Relaxed structures from a DFT study of SiH3F adsorbed on Si-terminated CoSi2(111)

They can include metastable forms and reference structures, such as a clean host or a free molecule. Learned potentials proposed many of the starting structures, and made any amorphous part.

A slab (Co36FH3Si73), relaxed in rev-vdW-DF2 with the first 54 atoms held:
113
Lattice="11.3475 0 0 -5.6737 9.8272 0 0 0 30" pbc="T T F"
Si 0 2.184 6
Si 3.783 2.184 6
Si 7.565 2.184 6
Si -1.891 5.46 6
Si 1.891 5.46 6
Si 5.674 5.46 6
Si -3.782 8.735 6
Si 0 8.735 6
Si 3.783 8.735 6
Co 1.891 1.092 6.772
Co 5.674 1.092 6.772
Co 9.456 1.092 6.772
Co 0 4.368 6.772
Co 3.783 4.368 6.772
Co 7.565 4.368 6.772
Co -1.891 7.643 6.772
Co 1.891 7.643 6.772
Co 5.674 7.643 6.772
Si 0 0 7.544
Si 3.783 0 7.544
Si 7.565 0 7.544
Si -1.891 3.276 7.544
Si 1.891 3.276 7.544
Si 5.674 3.276 7.544
Si -3.783 6.552 7.544
Si 0 6.552 7.544
Si 3.783 6.552 7.544
Si 1.891 1.092 9.088
Si 5.674 1.092 9.088
Si 9.456 1.092 9.088
Si 0 4.368 9.088
Si 3.783 4.368 9.088
Si 7.565 4.368 9.088
Si -1.891 7.643 9.088
Si 1.891 7.643 9.088
Si 5.674 7.643 9.088
Co 0 0 9.861
Co 3.783 0 9.861
Co 7.565 0 9.861
Co -1.891 3.276 9.861
Co 1.891 3.276 9.861
Co 5.674 3.276 9.861
Co -3.783 6.552 9.861
Co 0 6.552 9.861
Co 3.783 6.552 9.861
Si 0 2.184 10.633
Si 3.783 2.184 10.633
Si 7.565 2.184 10.633
Si -1.891 5.46 10.633
Si 1.891 5.46 10.633
Si 5.674 5.46 10.633
Si -3.782 8.735 10.633
Si 0 8.735 10.633
Si 3.783 8.735 10.633
Si -1.855 3.255 12.193
Si 1.927 3.254 12.193
Si 5.71 3.254 12.193
Si -3.745 6.532 12.193
Si 0.035 6.531 12.193
Si 3.819 6.531 12.193
Si -5.637 9.806 12.193
Si -1.856 9.805 12.193
Si 1.927 9.806 12.193
Co 0.033 2.164 12.938
Co 3.815 2.162 12.936
Co 7.598 2.164 12.938
Co -1.859 5.441 12.938
Co 1.923 5.441 12.936
Co 5.708 5.442 12.936
Co -3.75 8.716 12.94
Co 0.032 8.716 12.938
Co 3.816 8.716 12.938
Si 1.919 1.075 13.715
Si 5.702 1.075 13.714
Si 9.484 1.075 13.714
Si 0.027 4.351 13.711
Si 3.81 4.351 13.705
Si 7.593 4.351 13.713
Si -1.864 7.627 13.716
Si 1.919 7.628 13.712
Si 5.701 7.627 13.716
Si 0.028 2.166 15.256
Si 3.811 2.165 15.254
Si 7.595 2.166 15.256
Si -1.862 5.444 15.256
Si 1.919 5.443 15.255
Si 5.704 5.444 15.254
Si -3.753 8.718 15.258
Si 0.028 8.718 15.257
Si 3.812 8.718 15.256
Co 1.919 1.076 16.019
Co 5.701 1.075 16.017
Co 9.484 1.076 16.017
Co 0.026 4.352 16.013
Co 3.81 4.351 16.001
Co 7.593 4.352 16.016
Co -1.864 7.627 16.019
Co 1.918 7.628 16.014
Co 5.701 7.627 16.02
Si -1.869 3.263 16.696
Si 1.913 3.266 16.689
Si 5.695 3.264 16.685
Si -3.76 6.538 16.699
Si 0.024 6.537 16.699
Si 3.802 6.536 16.693
Si -5.652 9.815 16.699
Si -1.869 9.815 16.7
Si 1.913 9.814 16.697
H 3.776 2.727 19.57
H 5.145 4.756 19.699
F 2.633 4.973 19.689
Si 3.899 4.087 20.165
H 3.858 4.019 21.65

A slab (Co36FH3Si73), relaxed in rev-vdW-DF2 with the first 54 atoms held:
113
Lattice="11.3475 0 0 -5.6737 9.8272 0 0 0 30" pbc="T T F"
Si 0 2.184 6
Si 3.783 2.184 6
Si 7.565 2.184 6
Si -1.891 5.46 6
Si 1.891 5.46 6
Si 5.674 5.46 6
Si -3.782 8.735 6
Si 0 8.735 6
Si 3.783 8.735 6
Co 1.891 1.092 6.772
Co 5.674 1.092 6.772
Co 9.456 1.092 6.772
Co 0 4.368 6.772
Co 3.783 4.368 6.772
Co 7.565 4.368 6.772
Co -1.891 7.643 6.772
Co 1.891 7.643 6.772
Co 5.674 7.643 6.772
Si 0 0 7.544
Si 3.783 0 7.544
Si 7.565 0 7.544
Si -1.891 3.276 7.544
Si 1.891 3.276 7.544
Si 5.674 3.276 7.544
Si -3.783 6.552 7.544
Si 0 6.552 7.544
Si 3.783 6.552 7.544
Si 1.891 1.092 9.088
Si 5.674 1.092 9.088
Si 9.456 1.092 9.088
Si 0 4.368 9.088
Si 3.783 4.368 9.088
Si 7.565 4.368 9.088
Si -1.891 7.643 9.088
Si 1.891 7.643 9.088
Si 5.674 7.643 9.088
Co 0 0 9.861
Co 3.783 0 9.861
Co 7.565 0 9.861
Co -1.891 3.276 9.861
Co 1.891 3.276 9.861
Co 5.674 3.276 9.861
Co -3.783 6.552 9.861
Co 0 6.552 9.861
Co 3.783 6.552 9.861
Si 0 2.184 10.633
Si 3.783 2.184 10.633
Si 7.565 2.184 10.633
Si -1.891 5.46 10.633
Si 1.891 5.46 10.633
Si 5.674 5.46 10.633
Si -3.782 8.735 10.633
Si 0 8.735 10.633
Si 3.783 8.735 10.633
Si -1.853 3.255 12.194
Si 1.927 3.255 12.194
Si 5.711 3.255 12.194
Si -3.745 6.53 12.194
Si 0.037 6.529 12.194
Si 3.82 6.53 12.193
Si -5.637 9.806 12.194
Si -1.854 9.805 12.194
Si 1.929 9.805 12.194
Co 0.034 2.164 12.938
Co 3.815 2.165 12.936
Co 7.601 2.165 12.936
Co -1.857 5.44 12.939
Co 1.926 5.44 12.938
Co 5.708 5.44 12.938
Co -3.749 8.715 12.938
Co 0.034 8.713 12.936
Co 3.817 8.715 12.938
Si 1.92 1.075 13.714
Si 5.703 1.075 13.706
Si 9.485 1.075 13.714
Si 0.029 4.351 13.715
Si 3.811 4.351 13.713
Si 7.594 4.351 13.714
Si -1.863 7.627 13.714
Si 1.92 7.626 13.714
Si 5.702 7.627 13.713
Si 0.031 2.166 15.257
Si 3.812 2.167 15.255
Si 7.597 2.166 15.255
Si -1.86 5.441 15.257
Si 1.922 5.441 15.257
Si 5.704 5.442 15.256
Si -3.752 8.717 15.256
Si 0.031 8.716 15.255
Si 3.814 8.717 15.256
Co 1.921 1.075 16.016
Co 5.703 1.075 16.003
Co 9.485 1.075 16.016
Co 0.029 4.351 16.018
Co 3.812 4.351 16.016
Co 7.594 4.351 16.016
Co -1.862 7.626 16.017
Co 1.92 7.626 16.016
Co 5.703 7.626 16.016
Si -1.868 3.261 16.7
Si 1.916 3.261 16.701
Si 5.698 3.26 16.689
Si -3.759 6.538 16.698
Si 0.024 6.539 16.7
Si 3.806 6.538 16.698
Si -5.65 9.813 16.698
Si -1.865 9.814 16.69
Si 1.913 9.814 16.69
H 4.462 1.81 19.427
H 6.917 1.804 19.452
H 0.01 9.507 19.468
Si 5.683 1.104 19.909
F 5.667 1.126 21.522

A slab (Co36FH3Si73), relaxed in rev-vdW-DF2 with the first 54 atoms held:
113
Lattice="11.3475 0 0 -5.6737 9.8272 0 0 0 30" pbc="T T F"
Si 0 2.184 6
Si 3.783 2.184 6
Si 7.565 2.184 6
Si -1.891 5.46 6
Si 1.891 5.46 6
Si 5.674 5.46 6
Si -3.782 8.735 6
Si 0 8.735 6
Si 3.783 8.735 6
Co 1.891 1.092 6.772
Co 5.674 1.092 6.772
Co 9.456 1.092 6.772
Co 0 4.368 6.772
Co 3.783 4.368 6.772
Co 7.565 4.368 6.772
Co -1.891 7.643 6.772
Co 1.891 7.643 6.772
Co 5.674 7.643 6.772
Si 0 0 7.544
Si 3.783 0 7.544
Si 7.565 0 7.544
Si -1.891 3.276 7.544
Si 1.891 3.276 7.544
Si 5.674 3.276 7.544
Si -3.783 6.552 7.544
Si 0 6.552 7.544
Si 3.783 6.552 7.544
Si 1.891 1.092 9.088
Si 5.674 1.092 9.088
Si 9.456 1.092 9.088
Si 0 4.368 9.088
Si 3.783 4.368 9.088
Si 7.565 4.368 9.088
Si -1.891 7.643 9.088
Si 1.891 7.643 9.088
Si 5.674 7.643 9.088
Co 0 0 9.861
Co 3.783 0 9.861
Co 7.565 0 9.861
Co -1.891 3.276 9.861
Co 1.891 3.276 9.861
Co 5.674 3.276 9.861
Co -3.783 6.552 9.861
Co 0 6.552 9.861
Co 3.783 6.552 9.861
Si 0 2.184 10.633
Si 3.783 2.184 10.633
Si 7.565 2.184 10.633
Si -1.891 5.46 10.633
Si 1.891 5.46 10.633
Si 5.674 5.46 10.633
Si -3.782 8.735 10.633
Si 0 8.735 10.633
Si 3.783 8.735 10.633
Si -1.856 3.254 12.193
Si 1.927 3.255 12.193
Si 5.709 3.255 12.193
Si -3.748 6.531 12.193
Si 0.036 6.531 12.193
Si 3.819 6.532 12.193
Si -5.639 9.805 12.193
Si -1.856 9.806 12.193
Si 1.927 9.806 12.193
Co 0.032 2.163 12.937
Co 3.815 2.164 12.938
Co 7.597 2.164 12.938
Co -1.86 5.441 12.936
Co 1.925 5.442 12.936
Co 5.706 5.441 12.938
Co -3.751 8.716 12.938
Co 0.033 8.716 12.938
Co 3.814 8.716 12.94
Si 1.919 1.076 13.714
Si 5.701 1.076 13.714
Si 9.483 1.076 13.715
Si 0.027 4.352 13.705
Si 3.81 4.352 13.713
Si 7.592 4.351 13.711
Si -1.864 7.628 13.713
Si 1.918 7.628 13.716
Si 5.701 7.628 13.716
Si 0.028 2.165 15.255
Si 3.812 2.167 15.256
Si 7.592 2.166 15.255
Si -1.864 5.444 15.255
Si 1.921 5.444 15.254
Si 5.702 5.444 15.256
Si -3.755 8.718 15.257
Si 0.028 8.719 15.257
Si 3.811 8.718 15.258
Co 1.917 1.076 16.017
Co 5.7 1.076 16.017
Co 9.483 1.076 16.019
Co 0.027 4.352 16.001
Co 3.81 4.352 16.016
Co 7.59 4.352 16.012
Co -1.865 7.628 16.014
Co 1.917 7.627 16.02
Co 5.7 7.628 16.019
Si -1.87 3.266 16.688
Si 1.912 3.264 16.686
Si 5.695 3.263 16.696
Si -3.759 6.537 16.699
Si 0.019 6.536 16.693
Si 3.804 6.538 16.699
Si -5.652 9.815 16.7
Si -1.87 9.814 16.697
Si 1.912 9.815 16.699
H -0.008 2.688 19.554
H 1.306 4.753 19.708
F -1.211 4.901 19.687
Si 0.077 4.045 20.161
H 0.031 3.964 21.646

A slab (Co36FH3Si73), relaxed in rev-vdW-DF2 with the first 54 atoms held:
113
Lattice="11.3475 0 0 -5.6737 9.8272 0 0 0 30" pbc="T T F"
Si 0 2.184 6
Si 3.783 2.184 6
Si 7.565 2.184 6
Si -1.891 5.46 6
Si 1.891 5.46 6
Si 5.674 5.46 6
Si -3.782 8.735 6
Si 0 8.735 6
Si 3.783 8.735 6
Co 1.891 1.092 6.772
Co 5.674 1.092 6.772
Co 9.456 1.092 6.772
Co 0 4.368 6.772
Co 3.783 4.368 6.772
Co 7.565 4.368 6.772
Co -1.891 7.643 6.772
Co 1.891 7.643 6.772
Co 5.674 7.643 6.772
Si 0 0 7.544
Si 3.783 0 7.544
Si 7.565 0 7.544
Si -1.891 3.276 7.544
Si 1.891 3.276 7.544
Si 5.674 3.276 7.544
Si -3.783 6.552 7.544
Si 0 6.552 7.544
Si 3.783 6.552 7.544
Si 1.891 1.092 9.088
Si 5.674 1.092 9.088
Si 9.456 1.092 9.088
Si 0 4.368 9.088
Si 3.783 4.368 9.088
Si 7.565 4.368 9.088
Si -1.891 7.643 9.088
Si 1.891 7.643 9.088
Si 5.674 7.643 9.088
Co 0 0 9.861
Co 3.783 0 9.861
Co 7.565 0 9.861
Co -1.891 3.276 9.861
Co 1.891 3.276 9.861
Co 5.674 3.276 9.861
Co -3.783 6.552 9.861
Co 0 6.552 9.861
Co 3.783 6.552 9.861
Si 0 2.184 10.633
Si 3.783 2.184 10.633
Si 7.565 2.184 10.633
Si -1.891 5.46 10.633
Si 1.891 5.46 10.633
Si 5.674 5.46 10.633
Si -3.782 8.735 10.633
Si 0 8.735 10.633
Si 3.783 8.735 10.633
Si -1.855 3.253 12.194
Si 1.927 3.255 12.193
Si 5.71 3.255 12.194
Si -3.747 6.53 12.194
Si 0.037 6.53 12.193
Si 3.819 6.53 12.193
Si -5.638 9.807 12.193
Si -1.855 9.807 12.194
Si 1.929 9.807 12.193
Co 0.033 2.164 12.938
Co 3.816 2.165 12.938
Co 7.598 2.164 12.939
Co -1.858 5.438 12.936
Co 1.925 5.44 12.938
Co 5.707 5.44 12.938
Co -3.751 8.717 12.936
Co 0.035 8.717 12.936
Co 3.816 8.716 12.938
Si 1.919 1.076 13.714
Si 5.702 1.076 13.714
Si 9.484 1.076 13.715
Si 0.028 4.351 13.714
Si 3.81 4.351 13.714
Si 7.592 4.351 13.714
Si -1.863 7.627 13.706
Si 1.919 7.627 13.714
Si 5.701 7.627 13.714
Si 0.029 2.166 15.257
Si 3.812 2.167 15.256
Si 7.595 2.166 15.258
Si -1.862 5.441 15.255
Si 1.921 5.442 15.256
Si 5.702 5.442 15.256
Si -3.754 8.719 15.255
Si 0.03 8.719 15.255
Si 3.812 8.719 15.257
Co 1.919 1.076 16.017
Co 5.702 1.076 16.017
Co 9.484 1.076 16.018
Co 0.028 4.351 16.016
Co 3.81 4.351 16.016
Co 7.593 4.351 16.017
Co -1.863 7.627 16.003
Co 1.919 7.627 16.016
Co 5.702 7.627 16.016
Si -1.869 3.264 16.7
Si 1.914 3.263 16.698
Si 5.696 3.263 16.698
Si -3.758 6.54 16.689
Si 0.021 6.539 16.689
Si 3.805 6.538 16.698
Si -5.651 9.813 16.701
Si -1.869 9.811 16.69
Si 1.913 9.813 16.7
H -1.858 6.185 19.439
H -3.09 8.309 19.452
H -0.634 8.315 19.456
Si -1.861 7.6 19.909
F -1.864 7.587 21.523

A slab (Co36FH3Si73), relaxed in rev-vdW-DF2 with the first 54 atoms held:
113
Lattice="11.3475 0 0 -5.6737 9.8272 0 0 0 30" pbc="T T F"
Si 0 2.184 6
Si 3.783 2.184 6
Si 7.565 2.184 6
Si -1.891 5.46 6
Si 1.891 5.46 6
Si 5.674 5.46 6
Si -3.782 8.735 6
Si 0 8.735 6
Si 3.783 8.735 6
Co 1.891 1.092 6.772
Co 5.674 1.092 6.772
Co 9.456 1.092 6.772
Co 0 4.368 6.772
Co 3.783 4.368 6.772
Co 7.565 4.368 6.772
Co -1.891 7.643 6.772
Co 1.891 7.643 6.772
Co 5.674 7.643 6.772
Si 0 0 7.544
Si 3.783 0 7.544
Si 7.565 0 7.544
Si -1.891 3.276 7.544
Si 1.891 3.276 7.544
Si 5.674 3.276 7.544
Si -3.783 6.552 7.544
Si 0 6.552 7.544
Si 3.783 6.552 7.544
Si 1.891 1.092 9.088
Si 5.674 1.092 9.088
Si 9.456 1.092 9.088
Si 0 4.368 9.088
Si 3.783 4.368 9.088
Si 7.565 4.368 9.088
Si -1.891 7.643 9.088
Si 1.891 7.643 9.088
Si 5.674 7.643 9.088
Co 0 0 9.861
Co 3.783 0 9.861
Co 7.565 0 9.861
Co -1.891 3.276 9.861
Co 1.891 3.276 9.861
Co 5.674 3.276 9.861
Co -3.783 6.552 9.861
Co 0 6.552 9.861
Co 3.783 6.552 9.861
Si 0 2.184 10.633
Si 3.783 2.184 10.633
Si 7.565 2.184 10.633
Si -1.891 5.46 10.633
Si 1.891 5.46 10.633
Si 5.674 5.46 10.633
Si -3.782 8.735 10.633
Si 0 8.735 10.633
Si 3.783 8.735 10.633
Si -1.856 3.255 12.193
Si 1.928 3.255 12.193
Si 5.71 3.256 12.193
Si -3.748 6.531 12.193
Si 0.036 6.531 12.193
Si 3.82 6.531 12.193
Si -5.638 9.805 12.193
Si -1.855 9.807 12.193
Si 1.928 9.807 12.194
Co 0.033 2.163 12.936
Co 3.816 2.165 12.938
Co 7.597 2.165 12.938
Co -1.86 5.442 12.936
Co 1.926 5.442 12.936
Co 5.707 5.441 12.94
Co -3.75 8.716 12.938
Co 0.033 8.717 12.938
Co 3.816 8.716 12.938
Si 1.919 1.076 13.712
Si 5.701 1.076 13.714
Si 9.483 1.076 13.712
Si 0.028 4.352 13.705
Si 3.81 4.352 13.715
Si 7.592 4.352 13.715
Si -1.864 7.628 13.714
Si 1.919 7.628 13.714
Si 5.701 7.628 13.716
Si 0.029 2.166 15.256
Si 3.812 2.168 15.256
Si 7.593 2.168 15.256
Si -1.864 5.444 15.254
Si 1.922 5.444 15.254
Si 5.703 5.443 15.258
Si -3.754 8.718 15.256
Si 0.029 8.72 15.256
Si 3.812 8.718 15.256
Co 1.919 1.075 16.013
Co 5.701 1.077 16.017
Co 9.483 1.076 16.014
Co 0.027 4.352 16.001
Co 3.809 4.352 16.019
Co 7.593 4.352 16.019
Co -1.864 7.628 16.017
Co 1.919 7.628 16.017
Co 5.701 7.628 16.019
Si -1.866 3.263 16.691
Si 1.91 3.262 16.69
Si 5.696 3.263 16.699
Si -3.76 6.539 16.7
Si 0.022 6.538 16.685
Si 3.804 6.539 16.7
Si -5.652 9.817 16.699
Si -1.87 9.815 16.697
Si 1.913 9.815 16.697
H -1.158 5.203 19.635
H 1.294 5.214 19.619
F 0.079 3.006 19.688
Si 0.074 4.553 20.16
H 0.084 4.56 21.647
